Relaxed crystal structures

CrTeO6 (P21), relaxed in r2SCAN+rVV10:
{"group": "P2_1", "cell": {"a": 5.248, "b": 4.83, "c": 8.439, "beta": 104.79}, "sites": [["Te", "2a", 0.7481, 0, -0.0032], ["Cr", "2a", 0.1768, 0.1972, 0.342], ["O", "2a", 0.0173, 0.1946, 0.9239], ["O", "2a", 0.4819, 0.8109, 0.0734], ["O", "2a", 0.8626, 0.1614, 0.2101], ["O", "2a", 0.6371, 0.8524, 0.782], ["O", "2a", 0.1554, 0.3837, 0.4891], ["O", "2a", 0.311, -0.0838, 0.4063]]}

CrTe3O12 (P21), relaxed in r2SCAN+rVV10:
{"group": "P2_1", "cell": {"a": 5.204, "b": 4.871, "c": 15.377, "beta": 95.24}, "sites": [["Te", "2a", 0.7503, 0.0025, 0.0007], ["Te", "2a", 0.3698, 0.5014, 0.2309], ["Te", "2a", 0.8706, 0, 0.2326], ["Cr", "2a", 0.7146, 0.6933, 0.4144], ["O", "2a", 0.0532, 0.1812, 0.967], ["O", "2a", 0.4451, 0.8241, 0.0324], ["O", "2a", 0.8097, 0.1461, 0.1167], ["O", "2a", 0.3075, 0.3574, 0.1154], ["O", "2a", 0.6712, 0.6814, 0.1956], ["O", "2a", 0.1717, 0.822, 0.1981], ["O", "2a", 0.073, 0.318, 0.2679], ["O", "2a", 0.5719, 0.1861, 0.2671], ["O", "2a", 0.4305, 0.648, 0.3461], ["O", "2a", 0.9244, 0.867, 0.3489], ["O", "2a", 0.652, 0.8676, 0.4949], ["O", "2a", 0.8431, 0.416, 0.4454]]}

MoTeO6 (P21), relaxed in r2SCAN+rVV10:
{"group": "P2_1", "cell": {"a": 5.422, "b": 4.681, "c": 7.743, "beta": 98.54}, "sites": [["Te", "2a", 0.7425, 0, -0.0036], ["Mo", "2a", 0.1269, 0.0702, 0.3641], ["O", "2a", -0.0424, 0.2794, 0.8982], ["O", "2a", 0.5404, 0.7234, 0.0942], ["O", "2a", 0.8097, 0.1821, 0.212], ["O", "2a", 0.7039, 0.8011, 0.7826], ["O", "2a", 0.1213, 0.2886, 0.5489], ["O", "2a", 0.349, -0.1764, 0.4207]]}

CrTeO6 (P21), no spin, relaxed in r2SCAN+rVV10:
{"group": "P2_1", "cell": {"a": 5.247, "b": 4.83, "c": 8.438, "beta": 104.77}, "sites": [["Te", "2a", 0.7481, 0, -0.0032], ["Cr", "2a", 0.177, 0.1972, 0.342], ["O", "2a", 0.0178, 0.1942, 0.924], ["O", "2a", 0.4813, 0.8115, 0.0733], ["O", "2a", 0.8628, 0.161, 0.2101], ["O", "2a", 0.6369, 0.8528, 0.7819], ["O", "2a", 0.1551, 0.3836, 0.4891], ["O", "2a", 0.3115, -0.0837, 0.4064]]}

MoTe3O12 (P21), relaxed in r2SCAN+rVV10:
{"group": "P2_1", "cell": {"a": 5.197, "b": 4.87, "c": 15.515, "beta": 91.49}, "sites": [["Te", "2a", 0.7501, 0, 0.0002], ["Te", "2a", 0.3262, 0.4996, 0.2285], ["Te", "2a", 0.8252, -0.0032, 0.2288], ["Mo", "2a", 0.6462, 0.6835, 0.4259], ["O", "2a", 0.0597, 0.1792, 0.9672], ["O", "2a", 0.4386, 0.8224, 0.032], ["O", "2a", 0.7874, 0.144, 0.1148], ["O", "2a", 0.2851, 0.355, 0.1144], ["O", "2a", 0.6344, 0.6779, 0.1925], ["O", "2a", 0.135, 0.8202, 0.1963], ["O", "2a", 0.0211, 0.3146, 0.2648], ["O", "2a", 0.5211, 0.1828, 0.2639], ["O", "2a", 0.375, 0.6345, 0.3421], ["O", "2a", 0.8507, 0.864, 0.3437], ["O", "2a", 0.6135, 0.9424, 0.5038], ["O", "2a", 0.8642, 0.4455, 0.4557]]}

WTe3O12 (P21), no spin, relaxed in r2SCAN+rVV10:
{"group": "P2_1", "cell": {"a": 5.188, "b": 4.883, "c": 15.56, "beta": 91.09}, "sites": [["Te", "2a", 0.7502, 0, 0.0003], ["Te", "2a", 0.3211, 0.4988, 0.2278], ["Te", "2a", 0.8195, -0.0034, 0.2285], ["W", "2a", 0.6348, 0.6862, 0.4267], ["O", "2a", 0.0602, 0.1797, 0.9673], ["O", "2a", 0.4376, 0.8221, 0.0318], ["O", "2a", 0.7853, 0.1427, 0.1146], ["O", "2a", 0.2822, 0.3559, 0.1139], ["O", "2a", 0.6301, 0.6777, 0.1921], ["O", "2a", 0.1308, 0.8197, 0.1969], ["O", "2a", 0.0146, 0.3145, 0.2638], ["O", "2a", 0.5134, 0.1816, 0.2625], ["O", "2a", 0.3704, 0.6288, 0.3417], ["O", "2a", 0.8386, 0.8673, 0.3431], ["O", "2a", 0.6112, 0.9647, 0.5022], ["O", "2a", 0.8679, 0.4554, 0.4532]]}

MoTe5O18 (P21), relaxed in r2SCAN+rVV10:
{"group": "P2_1", "cell": {"a": 5.194, "b": 4.879, "c": 22.618, "beta": 89.57}, "sites": [["Te", "2a", 0.75, -0.0003, -0.0001], ["Te", "2a", 0.3004, 0.5, 0.1572], ["Te", "2a", 0.8003, -0.0003, 0.1571], ["Te", "2a", 0.8534, -0.0005, 0.3139], ["Te", "2a", 0.3523, 0.4967, 0.314], ["Mo", "2a", 0.1537, 0.1841, 0.4492], ["O", "2a", 0.0635, 0.1787, 0.9777], ["O", "2a", 0.4364, 0.8209, 0.0222], ["O", "2a", 0.7751, 0.1415, 0.0785], ["O", "2a", 0.2752, 0.3581, 0.0786], ["O", "2a", 0.6135, 0.6791, 0.1347], ["O", "2a", 0.1141, 0.8212, 0.1349], ["O", "2a", 0.9859, 0.3216, 0.1791], ["O", "2a", 0.487, 0.179, 0.1794], ["O", "2a", 0.3261, 0.6436, 0.2358], ["O", "2a", 0.8239, 0.8551, 0.2356], ["O", "2a", 0.1652, 0.1781, 0.2892], ["O", "2a", 0.6653, 0.3197, 0.2918], ["O", "2a", 0.5447, 0.8142, 0.3386], ["O", "2a", 0.0447, 0.6829, 0.338], ["O", "2a", 0.8908, 0.1339, 0.3918], ["O", "2a", 0.3663, 0.3642, 0.3928], ["O", "2a", 0.1127, 0.4432, 0.5025], ["O", "2a", 0.3693, 0.9472, 0.4698]]}

VReTe2O12 (P21), relaxed in r2SCAN+rVV10:
{"group": "P2_1", "cell": {"a": 5.191, "b": 4.936, "c": 15.69, "beta": 94.68}, "sites": [["Te", "2a", 0.7511, 0, 0.003], ["Te", "2a", 0.3655, 0.5022, 0.2245], ["Re", "2a", 0.8682, -0.0049, 0.2357], ["V", "2a", 0.5684, 0.5272, 0.4399], ["O", "2a", 0.0539, 0.1769, 0.9684], ["O", "2a", 0.4456, 0.8155, 0.0319], ["O", "2a", 0.8069, 0.1207, 0.1161], ["O", "2a", 0.3044, 0.3593, 0.1128], ["O", "2a", 0.6626, 0.692, 0.1954], ["O", "2a", 0.1582, 0.8161, 0.1972], ["O", "2a", 0.0659, 0.3075, 0.2564], ["O", "2a", 0.5661, 0.1874, 0.2583], ["O", "2a", 0.4057, 0.6217, 0.3397], ["O", "2a", 0.9052, 0.8685, 0.3365], ["O", "2a", 0.6353, 0.816, 0.5053], ["O", "2a", 0.8257, 0.3664, 0.4302]]}

MoTe5O18 (P-3), relaxed in r2SCAN+rVV10:
{"group": "P-3", "cell": {"a": 4.918, "c": 13.076}, "sites": [["Mo", "1a", 0, 0, 0], ["Te", "1b", 0, 0, 0.5], ["Te", "2d", "1/3", "2/3", 0.6658], ["Te", "2d", "1/3", "2/3", 0.1687], ["O", "6g", 0.6408, 0.0013, 0.251], ["O", "6g", 0.3063, 0.3334, 0.5829], ["O", "6g", 0.956, 0.6653, 0.9165]]}

MoTe5O18 (Pc), relaxed in r2SCAN+rVV10:
{"group": "Pc", "cell": {"a": 21.419, "b": 4.923, "c": 5.214, "beta": 85.49}, "sites": [["Mo", "2a", 0, 0.237, 0.0633], ["Te", "2a", 0.1667, 0.7488, 0.5017], ["Te", "2a", 0.3333, 0.25, 0.0012], ["Te", "2a", 0.5, 0.75, 0.4999], ["Te", "2a", 0.6667, 0.25, -0.0014], ["Te", "2a", 0.8334, 0.7505, 0.4974], ["O", "2a", 0.9797, 0.4253, 0.3382], ["O", "2a", 0.0211, 0.074, 0.6895], ["O", "2a", 0.0828, 0.3788, 0.0061], ["O", "2a", 0.1432, 0.9327, 0.8193], ["O", "2a", 0.1901, 0.569, 0.1834], ["O", "2a", 0.2499, 0.8896, 0.5022], ["O", "2a", 0.3102, 0.4313, 0.32], ["O", "2a", 0.3564, 0.0686, 0.6825], ["O", "2a", 0.4167, 0.3892, 0.0006], ["O", "2a", 0.4769, 0.9314, 0.8186], ["O", "2a", 0.5231, 0.5686, 0.1812], ["O", "2a", 0.5834, 0.8893, 0.4992], ["O", "2a", 0.6436, 0.4314, 0.3172], ["O", "2a", 0.6899, 0.0686, 0.6799], ["O", "2a", 0.7501, 0.3897, -0.0025], ["O", "2a", 0.8103, 0.9309, 0.8163], ["O", "2a", 0.857, 0.5676, 0.1804], ["O", "2a", 0.9174, 0.8727, 0.4952]]}
